Relaxed surfaces of Ta2Se (C2/m)

Miller indices refer to the conventional cell with roughly a = 14.5 Å, b = 3.5 Å, c = 9.6 Å, beta = 92.4°. A slab's termination, or an adsorbate's site, needn't be the most stable one. Unless it was free, the lattice is the bulk crystal's, which may come from another functional.

A (001) slab with O added as an adsorbate (1 O, 8 Se and 16 Ta atoms), relaxed in RPBE with the first 12 atoms held:
25
Lattice="6.8841 0 0 -1.721 7.1161 0 0 0 21.9167" pbc="T T F"
Se 1.721 5.314 6.205
Se 5.163 5.314 6.205
Ta 0 3.334 6.543
Ta 3.442 3.334 6.543
Se 1.721 1.239 6.599
Se 5.163 1.239 6.599
Ta 0 6.135 8.386
Ta 3.442 6.135 8.386
Ta 1.721 3.701 8.585
Ta 5.163 3.701 8.585
Ta 0 1.333 8.737
Ta 3.442 1.333 8.737
Ta 1.778 6.028 10.676
Ta 5.118 6.021 10.661
Ta 0.004 3.708 10.903
Ta 3.45 3.706 10.893
Ta 1.759 1.295 10.958
Ta 5.132 1.277 10.97
Se 0.021 6.329 12.621
Se 3.418 5.856 12.907
Se -0.041 1.782 12.99
Ta 1.488 3.998 13.205
Ta 5.383 4.009 13.188
Se 3.435 2.217 13.321
O -0.005 4.215 14.47

A (001) slab with O added as an adsorbate (1 O, 8 Se and 16 Ta atoms), relaxed in RPBE with the first 12 atoms held:
25
Lattice="6.8841 0 0 -1.721 7.1161 0 0 0 21.9167" pbc="T T F"
Se 1.721 5.314 6.205
Se 5.163 5.314 6.205
Ta 0 3.334 6.543
Ta 3.442 3.334 6.543
Se 1.721 1.239 6.599
Se 5.163 1.239 6.599
Ta 0 6.135 8.386
Ta 3.442 6.135 8.386
Ta 1.721 3.701 8.585
Ta 5.163 3.701 8.585
Ta 0 1.333 8.737
Ta 3.442 1.333 8.737
Ta 1.721 6.028 10.656
Ta 5.165 6.022 10.656
Ta 3.453 3.695 10.849
Ta -0.011 3.699 10.865
Ta 1.714 1.264 11.003
Ta 5.175 1.263 11.014
Se -0.008 6.049 12.735
Se 3.446 6.087 12.732
Ta 1.756 3.997 12.911
Se 3.46 1.995 13.156
Se -0.022 2.057 13.184
Ta 5.112 4.057 13.43
O 5.113 4.396 15.151

A (001) slab (8 Se and 16 Ta atoms), relaxed in RPBE with the first 12 atoms held:
24
Lattice="6.8841 0 0 -1.721 7.1161 0 0 0 21.9167" pbc="T T F"
Se 1.721 5.314 6.205
Se 5.163 5.314 6.205
Ta 0 3.334 6.543
Ta 3.442 3.334 6.543
Se 1.721 1.239 6.599
Se 5.163 1.239 6.599
Ta 0 6.135 8.386
Ta 3.442 6.135 8.386
Ta 1.721 3.701 8.585
Ta 5.163 3.701 8.585
Ta 0 1.333 8.737
Ta 3.442 1.333 8.737
Ta 1.719 6.056 10.675
Ta 5.163 6.058 10.675
Ta -0.001 3.694 10.841
Ta 3.443 3.696 10.841
Ta 1.721 1.255 11.03
Ta 5.159 1.256 11.033
Se -0.001 6.134 12.807
Se 3.444 6.138 12.803
Ta 1.717 4.042 12.885
Ta 5.163 4.043 12.887
Se 0 2.068 13.221
Se 3.442 2.064 13.219
